Relaxed structures from a DFT study of a regular Al-O bond near the interface of Al2O3 on Ge(001)

They can include metastable forms and reference structures, such as a clean host or a free molecule. Learned potentials proposed many of the starting structures, and made any amorphous part.

A reaction's end (Al52Ge96H6O90), relaxed in r2SCAN:
244
Lattice="11.3521 0 0 0 11.3521 0 0.9681 0.4424 29.8057" pbc="T T T"
O 8.515 8.755 0.085
Ge 5.015 10.583 0.405
Ge 2.066 1.963 0.515
Ge 4.402 4.235 0.482
Ge 7.475 1.424 0.688
Ge 10.588 4.886 0.713
Ge 1.072 6.541 0.815
Ge 7.454 7.448 0.834
Ge 9.876 9.712 0.879
Ge 3.351 0.322 1.883
Ge 5.972 2.935 1.912
Ge 0.286 3.036 1.893
Ge 3.071 5.735 1.953
Ge 5.815 8.804 1.959
Ge 8.843 5.853 2.09
Ge 0.232 8.469 2.072
Ge 8.762 0.062 2.187
Ge 1.747 10.125 3.204
Ge 4.454 7.26 3.315
Ge 10.273 1.559 3.369
Ge 7.331 4.411 3.355
Ge 4.627 1.597 3.492
Ge 1.745 4.3 3.451
Ge 7.317 9.997 3.529
Ge 10.176 7.227 3.615
Ge 3.068 8.682 4.745
Ge 0.348 0.135 4.754
Ge 8.787 2.974 4.764
Ge 5.917 5.855 4.754
Ge 5.967 0.126 4.898
Ge 3.144 2.94 4.891
Ge 0.301 5.74 4.858
Ge 8.752 8.642 4.959
Ge 4.542 4.431 6.229
Ge 10.197 4.354 6.238
Ge 1.682 7.242 6.219
Ge 4.499 10.047 6.225
Ge 10.237 10.105 6.227
Ge 1.713 1.513 6.266
Ge 7.402 1.563 6.254
Ge 7.322 7.189 6.28
Ge 0.255 2.939 7.648
Ge 5.957 2.994 7.637
Ge 3.108 5.827 7.641
Ge 0.254 8.643 7.642
Ge 8.822 0.149 7.666
Ge 8.776 5.77 7.651
Ge 5.912 8.638 7.652
Ge 3.115 11.445 7.67
Ge 4.534 1.552 9.05
Ge 7.362 10.057 9.046
Ge 10.216 1.551 9.104
Ge 1.674 4.385 9.051
Ge 7.386 4.36 9.082
Ge 4.512 7.228 9.071
Ge 10.175 7.213 9.064
Ge 1.676 10.046 9.062
Ge 5.957 5.805 10.437
Ge 5.979 0.157 10.463
Ge 3.058 2.921 10.467
Ge 8.779 2.941 10.518
Ge 11.598 5.792 10.483
Ge 3.073 8.627 10.464
Ge 8.759 8.634 10.488
Ge 11.645 11.479 10.481
Ge 4.525 4.363 11.78
Ge 4.484 10.099 11.8
Ge 10.223 4.332 11.925
Ge 1.644 7.243 11.898
Ge 7.333 7.195 11.909
Ge 10.197 10.093 11.857
Ge 1.658 1.516 11.98
Ge 7.398 1.512 11.964
Ge 5.891 2.976 13.243
Ge 3.104 5.754 13.176
Ge 5.858 8.697 13.201
Ge 8.781 5.744 13.297
Ge 11.602 8.738 13.303
Ge 11.531 2.862 13.445
Ge 3.109 11.412 13.353
Ge 8.909 11.484 13.391
Ge 1.782 4.313 14.642
Ge 4.39 7.279 14.558
Ge 10.183 7.268 14.627
Ge 7.307 10.067 14.591
Ge 4.608 1.462 14.703
Ge 7.37 4.275 14.697
Ge 1.604 10.135 14.874
Ge 10.073 1.61 15.116
Ge 5.943 5.914 15.75
Ge 11.749 5.885 15.837
Ge 6.413 0.475 15.968
Ge 8.55 8.526 15.964
Ge 3.042 2.734 16.096
Ge 2.766 8.354 16.101
Ge 7.885 2.47 16.361
O 7.44 7.023 16.372
Ge 11.869 0.411 16.506
O 1.472 7.079 16.82
O 1.663 1.862 17.023
H 11.016 5.21 17.01
O 5.03 5.538 17.158
H 7.457 6.668 17.348
H 5.895 11.454 17.346
O 6.364 3.087 17.351
O 3.636 9.11 17.381
O 9.117 9.323 17.382
O 3.489 3.334 17.714
O 8.699 2.323 18.043
O 11.728 10.961 18.032
Al 5.14 4.176 18.292
O 6.506 9.074 18.313
H 7.025 6.109 18.414
Al 1.826 3.096 18.588
Al 1.029 6.79 18.601
Al 4.767 9.156 18.66
O 1.666 5.101 18.842
Al 7.044 2.417 18.971
O 11.405 3.077 18.971
Al 8.499 9.434 19.039
Al 6.627 7.469 19.142
O 5.799 1.256 19.21
O 1.4 8.341 19.214
O 10.784 6.292 19.38
Al 11.823 9.802 19.366
Al 9.86 2.256 19.53
O 6.561 3.954 19.666
O 4.945 7.721 19.683
O 8.232 7.797 19.721
O 4.342 4.792 19.771
O 10.206 9.237 19.857
O 4.468 10.397 19.901
Al 11.221 4.622 20.02
O 7.776 10.715 20.029
Al 6.057 11.27 20.193
O 2.466 3.01 20.254
O 8.114 1.938 20.358
Al 2.708 4.919 20.352
Al 9.902 7.525 20.455
O 10.278 0.746 20.564
O 9.78 3.784 20.667
O 1.407 10.746 20.685
Al 5.609 4.443 21.065
Al 3.137 10.496 21.088
O 3.01 6.516 21.213
O 1.052 4.983 21.311
Al 8.564 0.36 21.362
Al 4.52 7.505 21.391
Al 8.44 3.159 21.618
O 5.754 6.149 21.61
Al 11.631 0.451 21.656
O 11.248 7.447 21.8
Al 2.725 2.391 21.892
O 8.873 6.928 21.922
O 3.483 0.668 22.023
O 4.569 3.346 22.045
Al 1.434 6.593 21.999
O 3.529 9.019 22.035
O 6.292 11.506 21.977
O 6.297 8.497 22.135
Al 7.152 6.962 22.318
O 0.98 1.891 22.359
O 7.29 4.233 22.353
O 8.835 1.704 22.589
O 8.531 10.358 22.686
Al 4.945 0.609 23.057
Al 10.12 7.106 23.136
Al 6.797 9.872 23.123
O 11.293 10.888 23.163
O 2.595 3.254 23.513
O 1.73 6.698 23.665
Al 4.318 3.476 23.797
Al 3.873 9.097 23.788
O 5.144 10.39 23.878
O 7.385 6.437 23.995
Al 9.78 10.263 23.994
Al 0.919 2.695 24.082
Al 7.127 4.581 24.115
O 10.025 8.471 24.225
O 4.858 1.844 24.302
Al 8.88 1.848 24.302
O 10.413 5.787 24.306
O 4.463 7.59 24.329
O 10.307 2.905 24.466
O 5.318 4.781 24.521
O 7.386 2.766 24.602
Al 1.064 10.921 24.573
O 2.605 10.025 24.662
Al 12.155 5.908 24.802
O 7.164 9.128 24.852
O 9.04 11.582 25.016
O 1.332 1.235 25.084
O 0.908 4.221 25.224
Al 9.939 4.4 25.441
Al 4.92 6.353 25.423
Al 7.662 7.475 25.4
O 11.238 10.083 25.609
O 8.164 4.717 25.709
Al 10.739 8.266 25.98
Al 5.181 1.483 26.052
O 6.59 0.396 26.194
O 12.031 6.98 26.202
Al 6.439 9.989 26.283
Al 7.306 3.25 26.36
O 9.062 7.643 26.441
Al 3.259 10.149 26.387
O 3.74 0.578 26.459
O 6.342 6.901 26.479
O 2.784 3.082 26.68
O 3.788 5.877 26.703
Al 2.144 1.432 26.794
O 5.644 3.001 26.827
Al 8.403 11.692 26.759
O 8.512 2.16 26.961
Al 0.944 3.826 26.998
O 2.788 8.499 26.972
O 4.899 9.602 26.963
O 10.476 4.055 27.088
Al 2.173 6.825 27.292
O 7.927 9.973 27.343
O 1.716 10.961 27.251
O 11.954 2.158 27.527
Al 11.279 10.588 27.455
Al 3.518 4.336 27.603
O 9.993 11.753 27.601
O 10.724 8.925 27.685
Al 10.154 2.28 27.799
O 1.821 5.078 27.89
Al 8.991 8.678 27.973
Al 6.402 6.827 28.284
Al 3.898 8.612 28.451
O 6.234 5.186 28.865
O 8.007 7.454 28.906
H 5.545 10.552 28.852
O 2.641 1.349 28.982
O 2.565 7.331 28.987
Al 2.147 11.033 29.02
H 10.974 5.072 29.142
O 5.265 7.793 29.089
O 11.78 10.809 29.326
O 3.979 3.76 29.367
O 9.628 2.606 29.465
O 3.314 9.916 29.476
O 7.32 0.755 29.652

A reaction's end (Al52Ge96H6O90), relaxed in r2SCAN:
244
Lattice="11.3521 0 0 0 11.3521 0 0.9681 0.4424 29.8057" pbc="T T T"
O 8.52 8.749 0.082
Ge 5.017 10.574 0.419
Ge 2.06 1.958 0.523
Ge 4.396 4.232 0.482
Ge 7.477 1.425 0.685
Ge 10.593 4.882 0.73
Ge 1.075 6.543 0.811
Ge 7.46 7.446 0.83
Ge 9.877 9.71 0.875
Ge 3.355 0.322 1.892
Ge 5.975 2.938 1.917
Ge 0.297 3.038 1.917
Ge 3.078 5.743 1.956
Ge 5.829 8.802 1.974
Ge 8.848 5.858 2.102
Ge 0.239 8.475 2.073
Ge 8.773 0.069 2.187
Ge 1.755 10.127 3.219
Ge 4.466 7.259 3.333
Ge 10.283 1.559 3.387
Ge 7.339 4.414 3.369
Ge 4.637 1.599 3.501
Ge 1.76 4.31 3.464
Ge 7.334 10.006 3.538
Ge 10.188 7.234 3.624
Ge 0.363 0.141 4.777
Ge 8.8 2.98 4.783
Ge 5.934 5.859 4.78
Ge 3.083 8.688 4.763
Ge 5.983 0.134 4.91
Ge 3.162 2.949 4.905
Ge 0.316 5.75 4.872
Ge 8.77 8.653 4.973
Ge 1.698 7.249 6.239
Ge 4.518 10.058 6.244
Ge 1.733 1.525 6.287
Ge 7.417 1.569 6.274
Ge 4.559 4.432 6.256
Ge 10.216 4.365 6.256
Ge 7.343 7.206 6.305
Ge 10.252 10.112 6.252
Ge 8.84 0.161 7.692
Ge 0.28 2.956 7.673
Ge 5.977 2.996 7.669
Ge 3.13 5.839 7.665
Ge 8.806 5.788 7.675
Ge 0.275 8.651 7.668
Ge 5.934 8.659 7.681
Ge 3.141 11.459 7.694
Ge 4.562 1.552 9.098
Ge 10.239 1.566 9.125
Ge 1.703 4.4 9.083
Ge 7.409 4.38 9.097
Ge 4.533 7.245 9.097
Ge 10.206 7.224 9.107
Ge 1.701 10.057 9.081
Ge 7.385 10.077 9.089
Ge 6.007 0.166 10.537
Ge 3.09 2.939 10.504
Ge 8.805 2.968 10.533
Ge 5.988 5.827 10.459
Ge 11.646 5.815 10.533
Ge 3.095 8.645 10.496
Ge 8.782 8.648 10.526
Ge 11.672 11.491 10.496
Ge 4.56 4.396 11.81
Ge 10.25 4.35 11.948
Ge 4.509 10.081 11.866
Ge 10.226 10.113 11.88
Ge 1.685 1.523 11.998
Ge 7.434 1.568 12.01
Ge 7.348 7.212 11.951
Ge 1.693 7.274 11.967
Ge 3.173 5.78 13.241
Ge 5.932 3.049 13.303
Ge 8.824 5.779 13.325
Ge 5.867 8.668 13.296
Ge 11.617 8.765 13.352
Ge 3.138 11.434 13.385
Ge 8.95 11.52 13.406
Ge 11.553 2.868 13.453
Ge 1.807 4.316 14.63
Ge 7.354 10.096 14.586
Ge 4.648 1.495 14.716
Ge 4.469 7.205 14.744
Ge 10.188 7.304 14.69
Ge 7.45 4.32 14.777
Ge 1.64 10.157 14.912
Ge 10.125 1.626 15.146
Ge 11.776 5.884 15.827
Ge 6.441 0.488 15.971
Ge 6.255 6.06 15.983
Ge 8.551 8.591 16.02
Ge 3.11 2.794 16.096
Ge 2.779 8.364 16.145
Ge 7.927 2.458 16.367
Ge 0.568 0.441 16.563
O 7.426 7.279 16.658
O 1.503 7.063 16.824
H 11.072 5.181 16.999
O 1.768 1.913 17.081
O 6.38 3.131 17.377
O 9.095 9.51 17.375
H 5.935 11.512 17.363
O 3.59 9.132 17.454
O 3.585 3.547 17.64
O 5.776 5.847 17.715
H 8.916 5.386 17.849
H 8.461 4.81 17.963
O 8.695 2.279 18.054
O 11.713 11.001 18.082
O 6.474 9.168 18.211
Al 5.248 4.221 18.392
Al 6.596 7.355 18.537
Al 1.839 3.143 18.567
Al 1.006 6.76 18.59
Al 4.777 9.178 18.688
O 1.69 5.084 18.807
Al 7.041 2.39 18.978
O 11.406 3.056 18.973
Al 8.347 9.373 18.985
O 5.771 1.255 19.214
O 1.283 8.331 19.19
O 10.764 6.215 19.334
O 8.141 7.576 19.381
Al 11.701 9.78 19.381
Al 9.863 2.209 19.53
O 5.052 7.674 19.568
O 6.602 3.936 19.728
O 4.364 4.77 19.824
O 10.066 9.163 19.829
O 4.447 10.387 19.932
Al 11.196 4.575 20.029
O 7.708 10.649 20.055
O 2.489 3.001 20.221
Al 6.02 11.276 20.222
Al 2.707 4.916 20.332
Al 9.787 7.437 20.327
O 8.101 1.88 20.35
O 10.259 0.69 20.552
O 9.761 3.734 20.673
O 1.353 10.696 20.697
Al 5.62 4.418 21.134
O 2.953 6.567 21.082
Al 3.089 10.47 21.093
O 1.056 4.957 21.282
Al 4.522 7.491 21.26
Al 8.543 11.659 21.353
Al 8.403 3.114 21.605
Al 11.612 0.437 21.654
O 5.652 6.119 21.694
O 11.167 7.378 21.723
O 8.773 6.971 21.812
Al 2.717 2.384 21.872
Al 1.394 6.606 21.928
O 3.441 0.647 22.022
O 3.506 8.982 22.005
O 6.258 11.516 21.996
O 4.563 3.293 22.061
O 6.241 8.508 22.109
O 0.958 1.893 22.324
O 7.258 4.205 22.34
Al 7.07 6.973 22.281
O 8.815 1.667 22.576
O 8.496 10.333 22.682
Al 4.901 0.594 23.067
Al 10.033 7.097 23.056
Al 6.756 9.863 23.114
O 11.263 10.883 23.157
O 2.571 3.245 23.497
O 1.72 6.694 23.591
Al 4.293 3.455 23.811
Al 3.846 9.058 23.761
O 5.104 10.37 23.872
O 7.394 6.433 23.951
Al 9.752 10.243 23.979
Al 0.892 2.687 24.052
Al 7.11 4.577 24.101
O 10.38 5.777 24.23
O 9.996 8.447 24.181
O 4.825 1.824 24.317
Al 8.861 1.827 24.289
O 10.29 2.887 24.436
O 4.436 7.591 24.387
O 5.303 4.766 24.524
O 7.369 2.754 24.582
O 2.579 10.006 24.64
Al 1.04 10.904 24.56
Al 12.128 5.915 24.726
O 7.135 9.112 24.841
O 9.019 11.562 25.004
O 1.313 1.225 25.054
O 0.871 4.23 25.187
Al 9.932 4.395 25.398
Al 4.901 6.333 25.437
Al 7.644 7.459 25.374
O 11.21 10.06 25.588
O 8.153 4.708 25.678
Al 10.718 8.247 25.944
Al 5.168 1.465 26.06
O 12.017 6.969 26.145
O 6.572 11.725 26.189
Al 7.298 3.237 26.339
Al 6.417 9.966 26.277
O 9.045 7.629 26.415
Al 3.24 10.134 26.365
O 3.718 0.567 26.459
O 6.34 6.874 26.471
O 2.763 3.083 26.659
O 3.77 5.868 26.718
Al 8.387 11.672 26.745
Al 2.119 1.429 26.759
O 5.646 2.979 26.826
O 8.5 2.142 26.935
Al 0.911 3.829 26.963
O 2.754 8.496 26.966
O 4.875 9.59 26.963
O 10.449 4.047 27.055
O 1.69 10.96 27.23
Al 2.144 6.821 27.272
O 7.911 9.952 27.332
Al 11.26 10.564 27.441
O 11.935 2.156 27.494
Al 3.471 4.334 27.61
O 9.979 11.735 27.586
O 10.712 8.897 27.662
Al 10.137 2.268 27.774
O 1.779 5.075 27.871
Al 8.981 8.657 27.95
Al 6.396 6.815 28.279
Al 3.884 8.606 28.435
O 6.241 5.179 28.875
O 8.003 7.448 28.904
H 5.542 10.533 28.87
O 2.611 1.352 28.994
O 2.552 7.315 28.975
Al 2.134 11.031 28.998
O 5.252 7.783 29.073
H 10.975 5.051 29.164
O 11.769 10.789 29.309
O 9.617 2.596 29.443
O 3.958 3.765 29.367
O 3.297 9.91 29.459
O 7.319 0.747 29.665

A reaction's end (Al52Ge96H6O90), relaxed in r2SCAN:
244
Lattice="11.3521 0 0 0 11.3521 0 0.9681 0.4424 29.8057" pbc="T T T"
O 8.511 8.754 0.087
Ge 5.017 10.569 0.426
Ge 2.058 1.963 0.532
Ge 4.394 4.24 0.475
Ge 7.469 1.427 0.688
Ge 10.599 4.884 0.744
Ge 1.079 6.549 0.818
Ge 7.458 7.444 0.827
Ge 9.867 9.711 0.879
Ge 3.362 0.326 1.895
Ge 5.977 2.948 1.915
Ge 0.308 3.045 1.932
Ge 3.088 5.753 1.958
Ge 5.839 8.803 1.982
Ge 8.856 5.866 2.107
Ge 0.245 8.486 2.071
Ge 8.779 0.08 2.189
Ge 1.768 10.13 3.222
Ge 4.482 7.261 3.341
Ge 10.297 1.562 3.392
Ge 7.352 4.416 3.371
Ge 4.651 1.603 3.501
Ge 1.779 4.317 3.469
Ge 7.351 10.01 3.54
Ge 10.205 7.242 3.625
Ge 0.384 0.147 4.78
Ge 8.821 2.987 4.786
Ge 5.957 5.864 4.786
Ge 3.104 8.695 4.767
Ge 6.005 0.142 4.909
Ge 3.185 2.957 4.907
Ge 0.34 5.762 4.873
Ge 8.794 8.664 4.972
Ge 1.726 7.255 6.244
Ge 4.548 10.063 6.244
Ge 1.761 1.532 6.287
Ge 7.443 1.574 6.276
Ge 4.586 4.436 6.26
Ge 10.245 4.373 6.255
Ge 7.377 7.212 6.303
Ge 10.279 10.118 6.256
Ge 3.178 0.118 7.691
Ge 8.873 0.172 7.696
Ge 0.315 2.97 7.671
Ge 6.01 3.005 7.671
Ge 3.164 5.847 7.671
Ge 8.843 5.8 7.677
Ge 0.306 8.66 7.67
Ge 5.975 8.668 7.678
Ge 4.599 1.56 9.101
Ge 10.276 1.583 9.122
Ge 1.74 4.407 9.09
Ge 7.447 4.391 9.094
Ge 4.585 7.249 9.093
Ge 10.251 7.23 9.114
Ge 1.742 10.065 9.072
Ge 7.424 10.084 9.093
Ge 0.372 0.159 10.48
Ge 6.05 0.178 10.539
Ge 3.136 2.951 10.51
Ge 8.85 2.992 10.53
Ge 0.344 5.826 10.547
Ge 6.035 5.832 10.467
Ge 3.151 8.655 10.476
Ge 8.827 8.654 10.528
Ge 4.613 4.396 11.825
Ge 4.55 10.088 11.862
Ge 10.293 10.124 11.856
Ge 1.731 1.531 11.998
Ge 7.485 1.587 12
Ge 10.289 4.369 11.961
Ge 7.407 7.21 11.959
Ge 1.786 7.275 11.958
Ge 5.982 3.047 13.318
Ge 3.253 5.789 13.276
Ge 5.912 8.667 13.278
Ge 11.723 8.79 13.3
Ge 11.602 2.88 13.449
Ge 8.879 5.793 13.365
Ge 3.185 11.441 13.389
Ge 9.024 11.549 13.368
Ge 7.407 10.131 14.504
Ge 1.854 4.323 14.64
Ge 10.31 7.359 14.64
Ge 4.688 1.494 14.731
Ge 7.445 4.361 14.809
Ge 4.553 7.228 14.788
Ge 1.686 10.166 14.918
Ge 10.152 1.658 15.132
Ge 11.835 5.913 15.829
Ge 6.501 0.472 15.945
Ge 8.647 8.647 15.905
Ge 3.151 2.799 16.113
Ge 6.358 6.136 16.082
Ge 2.835 8.371 16.15
Ge 7.929 2.489 16.364
Ge 0.583 0.458 16.544
O 7.752 7.177 16.464
O 1.598 7.038 16.849
H 11.068 5.238 16.982
O 1.796 1.914 17.084
O 9.037 9.574 17.323
H 6.033 11.378 17.32
O 6.373 3.146 17.385
O 3.689 9.13 17.44
O 3.612 3.547 17.664
O 5.909 5.866 17.824
O 8.693 2.302 18.038
O 11.696 11.025 18.066
H 8.713 7.085 18.215
Al 5.253 4.213 18.427
O 6.512 8.874 18.483
Al 1.841 3.112 18.574
Al 1.086 6.748 18.617
O 1.692 5.038 18.811
Al 4.757 9.076 18.773
Al 7.009 2.336 18.948
Al 8.349 9.364 18.929
O 11.405 3.012 18.985
O 5.791 1.135 19.104
Al 6.446 7.129 19.088
O 8.427 7.404 19.086
O 1.27 8.357 19.153
O 10.837 6.204 19.36
Al 11.702 9.809 19.36
Al 9.839 2.18 19.518
O 4.793 7.607 19.711
O 6.508 3.811 19.799
O 4.348 4.819 19.843
O 10.069 9.154 19.813
Al 11.173 4.527 20.022
O 4.44 10.343 19.963
O 7.713 10.598 20.041
O 2.506 2.972 20.226
Al 6.016 11.228 20.204
O 8.078 1.829 20.308
Al 2.674 4.871 20.345
H 6.899 6.3 20.397
Al 9.945 7.442 20.382
O 10.24 0.676 20.56
O 9.689 3.731 20.612
O 1.343 10.696 20.692
O 2.786 6.535 21.058
Al 3.073 10.447 21.114
Al 5.545 4.44 21.189
O 0.995 4.847 21.313
Al 4.327 7.423 21.411
Al 8.502 11.65 21.353
Al 8.307 3.122 21.531
Al 11.598 0.43 21.655
O 8.752 7.059 21.73
O 11.153 7.338 21.803
Al 2.714 2.362 21.892
O 3.435 0.624 22.03
O 5.343 6.053 22.011
Al 1.317 6.474 21.998
O 6.268 11.528 21.956
O 4.536 3.24 22.078
Al 6.983 6.855 22.127
O 6.23 8.456 22.062
O 3.425 8.96 22.063
O 0.952 1.878 22.329
O 7.221 4.271 22.305
O 8.745 1.699 22.542
O 8.476 10.326 22.676
Al 4.921 0.601 23.045
Al 9.91 7.088 23.077
Al 6.749 9.788 23.092
O 11.246 10.88 23.157
O 2.552 3.239 23.516
O 1.765 6.575 23.624
Al 4.275 3.448 23.833
Al 3.826 9.087 23.8
O 5.111 10.364 23.83
O 7.451 6.438 23.87
Al 9.729 10.247 23.975
Al 0.867 2.688 24.054
Al 7.093 4.605 24.089
O 10.35 5.778 24.231
O 9.961 8.452 24.183
O 4.813 1.81 24.32
Al 8.828 1.841 24.255
O 10.264 2.884 24.418
O 4.402 7.622 24.429
O 7.347 2.782 24.552
O 5.293 4.758 24.557
Al 1.016 10.916 24.568
O 2.562 10.035 24.662
Al 12.091 5.905 24.753
O 7.114 9.093 24.827
O 8.997 11.578 24.981
O 1.283 1.233 25.065
O 0.822 4.22 25.203
Al 7.629 7.438 25.335
Al 9.908 4.383 25.395
Al 4.865 6.333 25.44
O 11.184 10.064 25.586
O 8.131 4.722 25.67
Al 10.687 8.254 25.941
Al 5.151 1.456 26.063
O 11.989 6.983 26.147
O 6.553 11.716 26.17
Al 7.272 3.247 26.319
Al 6.4 9.956 26.26
O 6.329 6.86 26.445
O 9.016 7.625 26.404
Al 3.211 10.15 26.386
O 3.694 0.579 26.479
O 2.732 3.096 26.672
O 3.741 5.878 26.729
Al 8.364 11.677 26.722
Al 2.092 1.44 26.766
O 5.633 2.965 26.824
O 8.474 2.147 26.913
O 4.854 9.594 26.948
Al 0.876 3.831 26.978
O 2.722 8.511 26.978
O 10.413 4.045 27.058
O 1.662 10.972 27.235
Al 2.119 6.835 27.276
O 7.892 9.953 27.315
Al 11.234 10.569 27.444
O 11.907 2.159 27.507
Al 3.431 4.35 27.623
O 9.951 11.739 27.574
O 10.682 8.901 27.658
Al 10.106 2.269 27.767
O 1.741 5.09 27.873
Al 8.953 8.655 27.935
Al 6.39 6.812 28.258
Al 3.872 8.608 28.43
O 6.234 5.179 28.863
O 7.993 7.447 28.9
H 5.543 10.521 28.879
O 2.585 1.359 29.011
O 2.554 7.31 28.98
O 5.249 7.787 29.049
Al 2.113 11.038 29.003
H 10.973 5.043 29.184
O 11.747 10.789 29.306
O 9.595 2.599 29.435
O 3.941 3.778 29.371
O 3.284 9.918 29.449
O 7.316 0.742 29.673
